Relaxed structures from a DFT study of the Σ59 (553)[1-10] symmetric tilt grain boundary in bcc Mo

They can include metastable forms and reference structures, such as a clean host or a free molecule. Learned potentials proposed many of the starting structures, and made any amorphous part.

One form of the boundary (Mo138), relaxed in r2SCAN:
138
Lattice="4.4559 0 0 -2.2279 17.1131 0 0 0 28.7975" pbc="T T T"
Mo 0 1.301 0.081
Mo 0 6.518 0.258
Mo 0 11.77 0.59
Mo 0 16.964 0.735
Mo 2.228 5.057 0.866
Mo 2.228 10.324 1.183
Mo 2.228 15.518 1.383
Mo 0 3.608 1.473
Mo 0 8.876 1.759
Mo 0 14.079 2.032
Mo 2.228 2.154 2.125
Mo 2.228 7.401 2.32
Mo 2.228 12.624 2.663
Mo 0 0.71 2.761
Mo 0 5.939 2.871
Mo 0 11.206 3.28
Mo 0 16.375 3.445
Mo 2.228 4.467 3.523
Mo 2.228 9.758 3.89
Mo 0 3.036 4.127
Mo 2.228 14.938 4.081
Mo 0 8.322 4.305
Mo 0 13.486 4.742
Mo 2.228 1.577 4.811
Mo 2.228 6.787 4.912
Mo 2.228 12.024 5.344
Mo 0 0.136 5.392
Mo 0 5.335 5.421
Mo 0 10.615 6.15
Mo 2.228 3.882 6.308
Mo 0 15.778 6.285
Mo 0 2.463 6.614
Mo 0 7.618 6.646
Mo 2.228 9.105 6.575
Mo 2.228 14.355 6.599
Mo 0 5.04 7.905
Mo 2.228 11.712 7.935
Mo 2.228 16.967 7.916
Mo 2.228 6.473 8.122
Mo 2.228 1.274 8.212
Mo 0 13.135 8.27
Mo 0 8.031 8.993
Mo 0 2.731 9.131
Mo 2.228 14.629 9.145
Mo 2.228 9.457 9.377
Mo 2.228 4.182 9.676
Mo 0 16.074 9.729
Mo 0 10.908 9.866
Mo 0 5.662 10.333
Mo 0 0.43 10.416
Mo 2.228 12.346 10.507
Mo 2.228 7.096 10.873
Mo 2.228 1.855 11.04
Mo 0 13.775 11.125
Mo 0 8.575 11.491
Mo 0 3.309 11.724
Mo 2.228 15.223 11.795
Mo 2.228 10.025 12.005
Mo 2.228 4.761 12.323
Mo 0 16.663 12.431
Mo 0 11.48 12.593
Mo 0 6.227 12.94
Mo 0 1.004 13.095
Mo 2.228 12.917 13.203
Mo 2.228 7.676 13.522
Mo 2.228 2.443 13.736
Mo 0 14.365 13.832
Mo 0 9.143 14.086
Mo 0 3.896 14.377
Mo 2.228 15.812 14.479
Mo 2.228 10.595 14.657
Mo 2.228 5.343 14.989
Mo 2.228 0.149 15.134
Mo 0 12.056 15.265
Mo 0 6.79 15.582
Mo 0 1.595 15.782
Mo 2.228 13.506 15.871
Mo 2.228 8.237 16.158
Mo 2.228 3.034 16.431
Mo 0 14.959 16.524
Mo 0 9.712 16.718
Mo 0 4.489 17.062
Mo 2.228 16.403 17.159
Mo 2.228 11.174 17.269
Mo 2.228 5.907 17.679
Mo 2.228 0.738 17.844
Mo 0 12.646 17.921
Mo 0 7.355 18.289
Mo 0 2.175 18.479
Mo 2.228 14.077 18.526
Mo 2.228 8.791 18.704
Mo 2.228 3.627 19.141
Mo 0 15.536 19.21
Mo 0 10.326 19.311
Mo 0 5.089 19.742
Mo 2.228 11.778 19.819
Mo 2.228 16.977 19.791
Mo 2.228 6.498 20.549
Mo 2.228 1.335 20.684
Mo 0 13.232 20.707
Mo 0 2.758 20.998
Mo 0 8.008 20.973
Mo 2.228 9.495 21.045
Mo 2.228 14.65 21.013
Mo 0 0.146 22.315
Mo 0 5.401 22.334
Mo 2.228 12.073 22.304
Mo 0 10.64 22.521
Mo 0 15.839 22.611
Mo 2.228 3.978 22.668
Mo 2.228 9.082 23.392
Mo 0 2.484 23.544
Mo 2.228 14.382 23.53
Mo 0 7.656 23.776
Mo 2.228 1.039 24.128
Mo 0 12.931 24.075
Mo 2.228 6.205 24.265
Mo 2.228 11.451 24.732
Mo 2.228 16.683 24.815
Mo 0 4.767 24.906
Mo 0 10.017 25.272
Mo 0 15.258 25.438
Mo 2.228 3.338 25.524
Mo 2.228 8.538 25.89
Mo 2.228 13.804 26.123
Mo 0 1.891 26.194
Mo 0 7.088 26.404
Mo 0 12.352 26.722
Mo 2.228 0.451 26.83
Mo 2.228 5.633 26.992
Mo 2.228 10.886 27.338
Mo 2.228 16.11 27.494
Mo 0 4.196 27.602
Mo 0 9.437 27.921
Mo 0 14.67 28.135
Mo 2.228 2.748 28.231
Mo 2.228 7.97 28.485
Mo 2.228 13.217 28.776

One form of the boundary (Mo138), relaxed in r2SCAN:
138
Lattice="4.4559 0 0 -2.2279 17.1131 0 0 0 28.7976" pbc="T T T"
Mo 1.114 10.152 0.014
Mo 1.114 15.346 0.214
Mo 3.342 3.499 0.531
Mo -1.114 8.705 0.662
Mo -1.114 13.9 0.808
Mo 1.114 2.038 1.14
Mo 1.114 7.256 1.317
Mo 1.114 12.453 1.419
Mo 3.342 0.587 1.71
Mo 3.342 5.809 1.964
Mo -1.114 10.999 2.06
Mo -1.114 16.233 2.274
Mo 1.114 4.361 2.593
Mo 1.114 9.56 2.701
Mo 1.114 14.784 2.857
Mo 3.342 2.924 3.203
Mo 3.342 8.106 3.365
Mo -1.114 13.318 3.473
Mo 1.114 1.469 3.791
Mo 1.114 6.666 4.001
Mo 1.114 11.866 4.072
Mo 3.342 0.018 4.305
Mo 3.342 5.218 4.671
Mo -1.114 10.411 4.757
Mo -1.114 15.652 4.923
Mo 1.114 3.789 5.289
Mo 1.114 8.987 5.38
Mo 1.114 14.218 5.463
Mo 3.342 2.352 5.93
Mo 3.342 7.517 6.067
Mo -1.114 12.738 6.12
Mo 1.114 0.9 6.419
Mo 1.114 6.073 6.651
Mo 1.114 11.287 6.665
Mo 1.114 16.588 6.803
Mo 3.342 4.578 7.527
Mo -1.114 9.83 7.584
Mo -1.114 15.03 7.674
Mo 1.114 3.155 7.861
Mo 1.114 8.41 7.88
Mo 1.114 13.597 7.891
Mo 1.114 0.549 9.221
Mo 1.114 5.798 9.197
Mo 1.114 11.019 9.182
Mo 1.114 16.175 9.15
Mo 3.342 7.222 9.511
Mo -1.114 12.438 9.488
Mo 3.342 2.058 9.646
Mo 1.114 8.692 10.404
Mo 1.114 13.892 10.376
Mo 1.114 3.467 10.453
Mo -1.114 15.344 10.884
Mo -1.114 10.134 10.985
Mo 3.342 4.93 11.054
Mo 1.114 16.878 11.491
Mo 1.114 6.381 11.716
Mo 1.114 11.593 11.669
Mo 1.114 1.202 11.906
Mo -1.114 13.024 12.274
Mo 3.342 7.819 12.351
Mo 3.342 2.65 12.516
Mo 1.114 14.495 12.926
Mo 1.114 9.267 13.036
Mo 1.114 4.068 13.133
Mo -1.114 15.958 13.477
Mo -1.114 10.71 13.671
Mo 3.342 5.523 13.764
Mo 3.342 0.319 14.037
Mo 1.114 12.164 14.323
Mo 1.114 6.961 14.413
Mo 1.114 1.767 14.613
Mo -1.114 13.614 14.93
Mo 3.342 8.408 15.061
Mo 3.342 3.214 15.206
Mo 1.114 15.075 15.538
Mo 1.114 9.857 15.716
Mo 1.114 4.66 15.818
Mo -1.114 16.527 16.109
Mo -1.114 11.305 16.363
Mo 3.342 6.114 16.459
Mo 3.342 0.88 16.673
Mo 1.114 12.752 16.992
Mo 1.114 7.553 17.1
Mo 1.114 2.329 17.255
Mo -1.114 14.19 17.602
Mo -1.114 9.007 17.764
Mo 3.342 3.795 17.872
Mo 1.114 15.644 18.19
Mo 1.114 10.447 18.4
Mo 1.114 5.247 18.471
Mo -1.114 17.095 18.704
Mo -1.114 11.895 19.07
Mo 3.342 6.702 19.155
Mo 3.342 1.461 19.322
Mo 1.114 13.324 19.688
Mo 1.114 8.126 19.779
Mo 1.114 2.895 19.862
Mo -1.114 14.761 20.329
Mo 3.342 4.375 20.519
Mo -1.114 9.596 20.466
Mo 1.114 16.213 20.818
Mo 1.114 5.826 21.064
Mo 1.114 11.04 21.05
Mo 1.114 0.525 21.202
Mo -1.114 12.535 21.926
Mo 3.342 7.283 21.983
Mo 3.342 2.083 22.073
Mo 1.114 3.517 22.29
Mo 1.114 8.703 22.279
Mo 1.114 13.958 22.26
Mo 1.114 0.938 23.549
Mo 1.114 6.094 23.581
Mo 1.114 11.315 23.596
Mo 1.114 16.564 23.62
Mo 3.342 4.675 23.887
Mo -1.114 9.892 23.91
Mo -1.114 15.055 24.045
Mo 1.114 3.221 24.774
Mo 1.114 8.421 24.803
Mo 1.114 13.646 24.851
Mo 3.342 1.769 25.283
Mo 3.342 6.979 25.384
Mo -1.114 12.183 25.453
Mo 1.114 0.235 25.89
Mo 1.114 5.52 26.068
Mo 1.114 10.732 26.114
Mo 1.114 15.911 26.305
Mo 3.342 4.089 26.673
Mo -1.114 9.294 26.75
Mo -1.114 14.463 26.915
Mo 1.114 2.618 27.324
Mo 1.114 7.846 27.434
Mo 1.114 13.045 27.532
Mo 3.342 1.156 27.875
Mo 3.342 6.403 28.07
Mo -1.114 11.59 28.163
Mo -1.114 16.794 28.436
Mo 1.114 4.949 28.722

One form of the boundary (Mo138), relaxed in r2SCAN:
138
Lattice="4.4559 0 0 -2.2279 17.1131 0 0 0 28.8492" pbc="T T T"
Mo 0 1.446 0.1
Mo 0 6.66 0.327
Mo 0 11.896 0.536
Mo 2.228 -0.001 0.73
Mo 2.228 5.207 0.921
Mo 2.228 10.433 1.147
Mo 2.228 15.665 1.358
Mo 0 3.765 1.526
Mo 0 8.981 1.778
Mo 0 14.229 1.981
Mo 2.228 2.303 2.156
Mo 2.228 7.531 2.387
Mo 2.228 12.782 2.59
Mo 0 0.854 2.763
Mo 0 6.091 2.983
Mo 0 11.328 3.132
Mo 0 16.513 3.426
Mo 2.228 4.622 3.591
Mo 2.228 9.831 3.824
Mo 2.228 15.09 4.047
Mo 0 3.184 4.169
Mo 0 8.416 4.476
Mo 0 13.657 4.713
Mo 2.228 1.698 4.823
Mo 2.228 6.938 5.064
Mo 2.228 12.22 5.24
Mo 0 0.262 5.418
Mo 0 5.543 5.564
Mo 0 10.86 5.566
Mo 0 15.893 6.22
Mo 2.228 3.997 6.271
Mo 0 2.534 6.648
Mo 2.228 9.045 6.581
Mo 2.228 14.44 6.611
Mo 0 10.021 7.739
Mo 0 4.908 7.927
Mo 2.228 11.643 7.933
Mo 2.228 16.885 7.927
Mo 2.228 6.393 8.017
Mo 2.228 1.15 8.169
Mo 0 13.08 8.264
Mo 0 7.745 8.783
Mo 0 2.578 9.182
Mo 2.228 14.496 9.202
Mo 2.228 9.199 9.481
Mo 2.228 4.028 9.653
Mo 0 15.949 9.746
Mo 0 10.77 10.105
Mo 0 5.545 10.332
Mo 0 0.289 10.443
Mo 2.228 12.203 10.564
Mo 2.228 6.949 10.856
Mo 2.228 1.719 11.056
Mo 0 13.645 11.194
Mo 0 8.416 11.497
Mo 0 3.183 11.721
Mo 2.228 15.076 11.83
Mo 2.228 9.86 12.087
Mo 2.228 4.626 12.316
Mo 0 16.522 12.462
Mo 0 11.333 12.678
Mo 0 6.095 12.923
Mo 0 0.857 13.111
Mo 2.228 12.777 13.283
Mo 2.228 7.549 13.526
Mo 2.228 2.307 13.729
Mo 0 14.222 13.895
Mo 0 9 14.153
Mo 0 3.765 14.365
Mo 2.228 15.667 14.525
Mo 2.228 10.453 14.752
Mo 2.228 5.217 14.961
Mo 2.228 0.001 15.155
Mo 0 11.906 15.346
Mo 0 6.681 15.571
Mo 0 1.448 15.783
Mo 2.228 13.348 15.951
Mo 2.228 8.132 16.203
Mo 2.228 2.884 16.405
Mo 0 14.81 16.581
Mo 0 9.582 16.811
Mo 0 4.331 17.015
Mo 2.228 16.26 17.187
Mo 2.228 11.022 17.408
Mo 2.228 5.785 17.557
Mo 2.228 0.6 17.851
Mo 0 12.491 18.016
Mo 0 7.282 18.249
Mo 0 2.023 18.472
Mo 2.228 13.929 18.594
Mo 2.228 8.697 18.9
Mo 2.228 3.456 19.137
Mo 0 15.415 19.248
Mo 0 10.175 19.489
Mo 0 4.893 19.664
Mo 2.228 16.851 19.842
Mo 2.228 6.253 19.991
Mo 2.228 11.57 19.989
Mo 2.228 1.221 20.645
Mo 0 13.116 20.695
Mo 0 2.673 21.035
Mo 0 8.068 21.006
Mo 2.228 14.579 21.072
Mo 2.228 7.092 22.163
Mo 0 0.228 22.352
Mo 0 5.47 22.358
Mo 0 10.72 22.442
Mo 2.228 12.205 22.352
Mo 0 15.963 22.594
Mo 2.228 4.033 22.689
Mo 2.228 9.369 23.208
Mo 0 2.617 23.627
Mo 2.228 14.535 23.606
Mo 0 7.914 23.905
Mo 0 13.085 24.078
Mo 2.228 1.164 24.17
Mo 2.228 6.343 24.53
Mo 2.228 11.568 24.757
Mo 2.228 16.824 24.867
Mo 0 4.91 24.988
Mo 0 10.164 25.281
Mo 0 15.394 25.481
Mo 2.228 3.468 25.619
Mo 2.228 8.697 25.922
Mo 2.228 13.93 26.146
Mo 0 2.037 26.254
Mo 0 7.253 26.512
Mo 0 12.487 26.741
Mo 2.228 0.591 26.887
Mo 2.228 5.781 27.103
Mo 2.228 11.018 27.348
Mo 2.228 16.256 27.536
Mo 0 4.336 27.708
Mo 0 9.564 27.95
Mo 0 14.806 28.154
Mo 2.228 2.891 28.319
Mo 2.228 8.113 28.578
Mo 2.228 13.348 28.79

One form of the boundary (Mo136), relaxed in r2SCAN:
136
Lattice="4.4559 0 0 -2.2279 17.1131 0 0 0 28.4396" pbc="T T T"
Mo 1.114 14.947 0.087
Mo 3.342 3.053 0.323
Mo 3.342 8.254 0.487
Mo -1.114 13.49 0.702
Mo 1.114 1.609 0.955
Mo 1.114 6.803 1.11
Mo 1.114 12.042 1.296
Mo 3.342 0.168 1.561
Mo 3.342 5.354 1.758
Mo -1.114 10.571 1.909
Mo -1.114 15.807 2.15
Mo 1.114 3.907 2.392
Mo 1.114 9.129 2.498
Mo 1.114 14.361 2.737
Mo 3.342 2.483 3.034
Mo 3.342 7.663 3.167
Mo -1.114 12.895 3.37
Mo 1.114 1.038 3.669
Mo 1.114 6.234 3.778
Mo 1.114 11.491 3.892
Mo 1.114 16.718 4.132
Mo 3.342 4.781 4.474
Mo -1.114 9.973 4.564
Mo -1.114 15.144 4.758
Mo 1.114 3.327 5.027
Mo 1.114 8.522 5.034
Mo 1.114 13.696 5.445
Mo 3.342 1.912 5.972
Mo 3.342 7.093 6.065
Mo -1.114 12.338 6.206
Mo 1.114 0.475 6.303
Mo 1.114 5.712 6.293
Mo 1.114 10.854 6.294
Mo 1.114 15.972 6.5
Mo 1.114 3.265 7.62
Mo 1.114 8.484 7.566
Mo -1.114 14.996 7.659
Mo -1.114 9.954 7.948
Mo 3.342 4.717 8.007
Mo 1.114 11.503 8.653
Mo 1.114 16.802 8.68
Mo 1.114 6.208 8.797
Mo 1.114 1.048 9.006
Mo -1.114 12.89 9.164
Mo 3.342 7.646 9.383
Mo 3.342 2.483 9.527
Mo 1.114 14.365 9.757
Mo 1.114 9.138 10.041
Mo 1.114 3.918 10.18
Mo -1.114 15.774 10.427
Mo -1.114 10.579 10.62
Mo 3.342 5.343 10.79
Mo 3.342 0.152 11.118
Mo 1.114 12.051 11.237
Mo 1.114 6.8 11.441
Mo 1.114 1.602 11.654
Mo -1.114 13.486 11.851
Mo 3.342 8.256 12.042
Mo 3.342 3.052 12.255
Mo 1.114 14.928 12.485
Mo 1.114 9.727 12.67
Mo 1.114 4.487 12.858
Mo -1.114 16.374 13.117
Mo -1.114 11.17 13.29
Mo 3.342 5.942 13.47
Mo 3.342 0.716 13.721
Mo 1.114 12.62 13.911
Mo 1.114 7.395 14.08
Mo 1.114 2.166 14.307
Mo -1.114 14.06 14.543
Mo -1.114 8.859 14.707
Mo 3.342 3.623 14.921
Mo 1.114 15.504 15.175
Mo 1.114 10.31 15.33
Mo 1.114 5.071 15.516
Mo -1.114 16.945 15.781
Mo -1.114 11.759 15.977
Mo 3.342 6.542 16.129
Mo 3.342 1.307 16.37
Mo 1.114 13.206 16.612
Mo 1.114 7.984 16.718
Mo 1.114 2.752 16.957
Mo -1.114 14.631 17.254
Mo -1.114 9.451 17.387
Mo 3.342 4.218 17.589
Mo 1.114 16.076 17.888
Mo 1.114 10.879 17.998
Mo 1.114 5.622 18.112
Mo 1.114 0.395 18.352
Mo -1.114 12.333 18.694
Mo 3.342 7.14 18.784
Mo 3.342 1.97 18.977
Mo 1.114 13.786 19.247
Mo 1.114 8.591 19.254
Mo 1.114 3.417 19.665
Mo -1.114 15.202 20.192
Mo -1.114 10.02 20.285
Mo 3.342 4.775 20.426
Mo 1.114 6.259 20.513
Mo 1.114 11.401 20.513
Mo 1.114 16.638 20.523
Mo 1.114 1.142 20.72
Mo 1.114 8.63 21.786
Mo 1.114 13.848 21.84
Mo 3.342 2.118 21.879
Mo 3.342 7.159 22.168
Mo -1.114 12.396 22.226
Mo 1.114 0.311 22.9
Mo 1.114 5.61 22.873
Mo 1.114 10.905 23.016
Mo 1.114 16.065 23.226
Mo 3.342 4.223 23.384
Mo -1.114 9.467 23.603
Mo -1.114 14.63 23.746
Mo 1.114 2.748 23.977
Mo 1.114 7.975 24.261
Mo 1.114 13.195 24.4
Mo 3.342 1.339 24.647
Mo 3.342 6.534 24.84
Mo -1.114 11.77 25.009
Mo -1.114 16.961 25.338
Mo 1.114 5.062 25.457
Mo 1.114 10.313 25.661
Mo 1.114 15.511 25.874
Mo 3.342 3.627 26.071
Mo -1.114 8.857 26.262
Mo -1.114 14.061 26.474
Mo 1.114 2.185 26.705
Mo 1.114 7.386 26.89
Mo 1.114 12.626 27.077
Mo 3.342 0.739 27.336
Mo 3.342 5.943 27.51
Mo -1.114 11.171 27.69
Mo -1.114 16.397 27.941
Mo 1.114 4.493 28.13
Mo 1.114 9.718 28.3

The cleaved cell (Mo138), relaxed in r2SCAN:
138
Lattice="4.4559 0 0 -2.2279 17.1131 0 0 0 41.7975" pbc="T T F"
Mo 0.001 5.152 6.975
Mo 2.229 17.081 7.177
Mo 2.229 11.826 7.369
Mo 2.229 6.518 7.531
Mo 2.229 1.331 7.682
Mo 0.001 13.218 7.854
Mo 0.001 8.023 8.08
Mo 0.001 2.838 8.215
Mo 2.229 14.713 8.384
Mo 2.229 9.441 8.595
Mo 2.229 4.197 8.737
Mo 0.001 16.096 8.891
Mo 0.001 10.894 9.089
Mo 0.001 5.68 9.399
Mo 0.001 0.468 9.579
Mo 2.229 12.338 9.76
Mo 2.229 7.09 10.02
Mo 2.229 1.88 10.198
Mo 0.001 13.787 10.363
Mo 0.001 8.561 10.609
Mo 0.001 3.354 10.839
Mo 2.229 15.258 10.991
Mo 2.229 10.011 11.202
Mo 2.229 4.784 11.459
Mo 0.001 16.698 11.624
Mo 0.001 11.474 11.811
Mo 0.001 6.238 12.113
Mo 0.001 1.034 12.293
Mo 2.229 12.929 12.451
Mo 2.229 7.683 12.696
Mo 2.229 2.481 12.91
Mo 0.001 14.393 13.051
Mo 0.001 9.148 13.273
Mo 0.001 3.926 13.536
Mo 2.229 15.85 13.678
Mo 2.229 10.602 13.863
Mo 2.229 5.36 14.165
Mo 2.229 0.177 14.332
Mo 0.001 12.06 14.477
Mo 0.001 6.799 14.755
Mo 0.001 1.616 14.958
Mo 2.229 13.513 15.073
Mo 2.229 8.241 15.332
Mo 2.229 3.053 15.592
Mo 0.001 14.977 15.709
Mo 0.001 9.716 15.901
Mo 0.001 4.502 16.225
Mo 2.229 16.421 16.338
Mo 2.229 11.184 16.457
Mo 2.229 5.914 16.852
Mo 2.229 0.753 17.026
Mo 0.001 12.655 17.117
Mo 0.001 7.362 17.465
Mo 0.001 2.195 17.652
Mo 2.229 14.093 17.714
Mo 2.229 8.798 17.884
Mo 2.229 3.641 18.313
Mo 0.001 15.549 18.394
Mo 0.001 10.329 18.495
Mo 0.001 5.105 18.918
Mo 2.229 11.788 19.002
Mo 2.229 16.999 18.975
Mo 2.229 6.501 19.731
Mo 2.229 1.354 19.862
Mo 0.001 13.249 19.902
Mo 0.001 2.775 20.184
Mo 0.001 8.012 20.163
Mo 2.229 9.496 20.22
Mo 2.229 14.663 20.196
Mo 0.001 0.139 21.498
Mo 0.001 5.377 21.522
Mo 2.229 12.056 21.48
Mo 0.001 10.618 21.725
Mo 0.001 15.827 21.818
Mo 2.229 3.948 21.892
Mo 2.229 9.045 22.561
Mo 0.001 2.462 22.73
Mo 2.229 14.361 22.702
Mo 0.001 7.619 22.951
Mo 2.229 1.015 23.326
Mo 0.001 12.902 23.252
Mo 2.229 6.173 23.464
Mo 2.229 11.423 23.906
Mo 2.229 16.666 24.006
Mo 0.001 4.742 24.109
Mo 0.001 9.982 24.439
Mo 0.001 15.232 24.62
Mo 2.229 3.312 24.727
Mo 2.229 8.497 25.064
Mo 2.229 13.779 25.298
Mo 0.001 1.868 25.4
Mo 0.001 7.052 25.602
Mo 0.001 12.314 25.895
Mo 2.229 0.432 26.032
Mo 2.229 5.603 26.206
Mo 2.229 10.845 26.503
Mo 2.229 16.085 26.675
Mo 0.001 4.169 26.812
Mo 0.001 9.388 27.09
Mo 0.001 14.646 27.29
Mo 2.229 2.736 27.429
Mo 2.229 7.928 27.662
Mo 2.229 13.194 27.924
Mo 0.001 1.301 28.077
Mo 0.001 6.488 28.265
Mo 0.001 11.741 28.533
Mo 0.001 16.961 28.709
Mo 2.229 5.04 28.878
Mo 2.229 10.27 29.118
Mo 2.229 15.504 29.322
Mo 0.001 3.594 29.479
Mo 0.001 8.816 29.707
Mo 0.001 14.056 29.976
Mo 2.229 2.149 30.142
Mo 2.229 7.355 30.342
Mo 2.229 12.592 30.597
Mo 0.001 0.712 30.776
Mo 0.001 5.92 30.953
Mo 0.001 11.142 31.2
Mo 0.001 16.359 31.413
Mo 2.229 4.444 31.58
Mo 2.229 9.665 31.789
Mo 2.229 14.913 32.024
Mo 0.001 3.033 32.196
Mo 0.001 8.248 32.402
Mo 0.001 13.471 32.706
Mo 2.229 1.55 32.879
Mo 2.229 6.76 33.06
Mo 2.229 12.018 33.208
Mo 0.001 0.171 33.389
Mo 0.001 5.401 33.569
Mo 0.001 10.595 33.723
Mo 0.001 15.796 33.929
Mo 2.229 3.893 34.096
Mo 2.229 9.084 34.268
Mo 2.229 14.406 34.419
Mo 0.001 2.528 34.599
Mo 0.001 7.715 34.822

The cleaved cell (Mo138), relaxed in r2SCAN:
138
Lattice="4.4559 0 0 -2.2279 17.1131 0 0 0 41.7975" pbc="T T F"
Mo 2.229 17.075 6.496
Mo 2.229 11.818 6.721
Mo 2.229 1.318 7.049
Mo 0.001 13.221 7.192
Mo 0.001 8.061 7.506
Mo 0.001 2.817 7.647
Mo 2.229 14.734 7.714
Mo 2.229 9.443 7.976
Mo 2.229 4.212 8.186
Mo 0.001 16.107 8.243
Mo 0.001 10.904 8.412
Mo 0.001 5.702 8.733
Mo 0.001 0.478 8.916
Mo 2.229 12.344 9.102
Mo 2.229 7.063 9.242
Mo 2.229 1.887 9.554
Mo 0.001 13.785 9.693
Mo 0.001 8.566 9.912
Mo 0.001 3.358 10.168
Mo 2.229 15.25 10.333
Mo 2.229 10.008 10.52
Mo 2.229 4.785 10.763
Mo 0.001 16.692 10.962
Mo 0.001 11.475 11.146
Mo 0.001 6.243 11.37
Mo 0.001 1.041 11.625
Mo 2.229 12.926 11.78
Mo 2.229 7.679 11.988
Mo 2.229 2.485 12.245
Mo 0.001 14.393 12.391
Mo 0.001 9.135 12.595
Mo 0.001 3.934 12.86
Mo 2.229 15.845 13.012
Mo 2.229 10.591 13.192
Mo 2.229 5.382 13.459
Mo 2.229 0.18 13.663
Mo 0.001 12.057 13.803
Mo 0.001 6.809 14.072
Mo 0.001 1.62 14.285
Mo 2.229 13.511 14.401
Mo 2.229 8.242 14.661
Mo 2.229 3.06 14.916
Mo 0.001 14.974 15.036
Mo 0.001 9.714 15.223
Mo 0.001 4.509 15.536
Mo 2.229 16.419 15.665
Mo 2.229 11.184 15.779
Mo 2.229 5.918 16.169
Mo 2.229 0.753 16.348
Mo 0.001 12.652 16.442
Mo 0.001 7.36 16.777
Mo 0.001 2.198 16.975
Mo 2.229 14.093 17.038
Mo 2.229 8.798 17.202
Mo 2.229 3.646 17.626
Mo 0.001 15.546 17.721
Mo 0.001 10.325 17.819
Mo 0.001 5.105 18.239
Mo 2.229 11.787 18.333
Mo 2.229 16.997 18.299
Mo 2.229 6.497 19.046
Mo 2.229 1.354 19.183
Mo 0.001 13.245 19.214
Mo 0.001 2.774 19.5
Mo 0.001 8.014 19.481
Mo 2.229 9.492 19.54
Mo 2.229 14.66 19.519
Mo 0.001 0.143 20.821
Mo 0.001 5.392 20.839
Mo 2.229 12.063 20.808
Mo 0.001 10.626 21.044
Mo 0.001 15.833 21.131
Mo 2.229 3.967 21.193
Mo 2.229 9.06 21.883
Mo 0.001 2.472 22.048
Mo 2.229 14.372 22.027
Mo 0.001 7.635 22.274
Mo 2.229 1.028 22.641
Mo 0.001 12.912 22.573
Mo 2.229 6.182 22.771
Mo 2.229 11.433 23.23
Mo 2.229 16.676 23.323
Mo 0.001 4.75 23.423
Mo 0.001 9.995 23.759
Mo 0.001 15.244 23.941
Mo 2.229 3.322 24.039
Mo 2.229 8.51 24.38
Mo 2.229 13.79 24.621
Mo 0.001 1.878 24.718
Mo 0.001 7.064 24.907
Mo 0.001 12.326 25.214
Mo 2.229 0.441 25.35
Mo 2.229 5.612 25.517
Mo 2.229 10.853 25.819
Mo 2.229 16.096 25.993
Mo 0.001 4.178 26.125
Mo 0.001 9.398 26.413
Mo 0.001 14.659 26.614
Mo 2.229 2.742 26.745
Mo 2.229 7.936 26.989
Mo 2.229 13.205 27.246
Mo 0.001 1.309 27.394
Mo 0.001 6.485 27.578
Mo 0.001 11.749 27.852
Mo 0.001 16.968 28.027
Mo 2.229 5.034 28.182
Mo 2.229 10.288 28.444
Mo 2.229 15.523 28.646
Mo 0.001 3.6 28.797
Mo 0.001 8.839 29.031
Mo 0.001 14.062 29.301
Mo 2.229 2.154 29.463
Mo 2.229 7.37 29.628
Mo 2.229 12.604 29.917
Mo 0.001 0.719 30.093
Mo 0.001 5.928 30.221
Mo 0.001 11.153 30.523
Mo 0.001 16.368 30.727
Mo 2.229 4.453 30.874
Mo 2.229 9.694 31.103
Mo 2.229 14.932 31.346
Mo 0.001 3.031 31.524
Mo 0.001 8.257 31.694
Mo 0.001 13.47 32.009
Mo 2.229 1.531 32.23
Mo 2.229 6.788 32.305
Mo 2.229 12.025 32.537
Mo 0.001 0.172 32.727
Mo 0.001 5.373 32.925
Mo 0.001 10.569 33.06
Mo 0.001 15.794 33.25
Mo 2.229 3.877 33.516
Mo 2.229 9.108 33.664
Mo 2.229 14.418 33.741
Mo 0.001 2.509 34.006
Mo 0.001 7.7 34.217
Mo 2.229 6.208 34.798
Mo 0.001 4.871 35.302
